Relaxed crystal structures

MgPd4Au4 (I4/mmm), relaxed in r2SCAN:
{"group": "I4/mmm", "cell": {"a": 8.439, "c": 4.077}, "sites": [["Mg", "2a", 0, 0, 0], ["Pd", "8i", 0.3333, 0, 0], ["Au", "8h", 0.3335, 0.3335, 0]]}
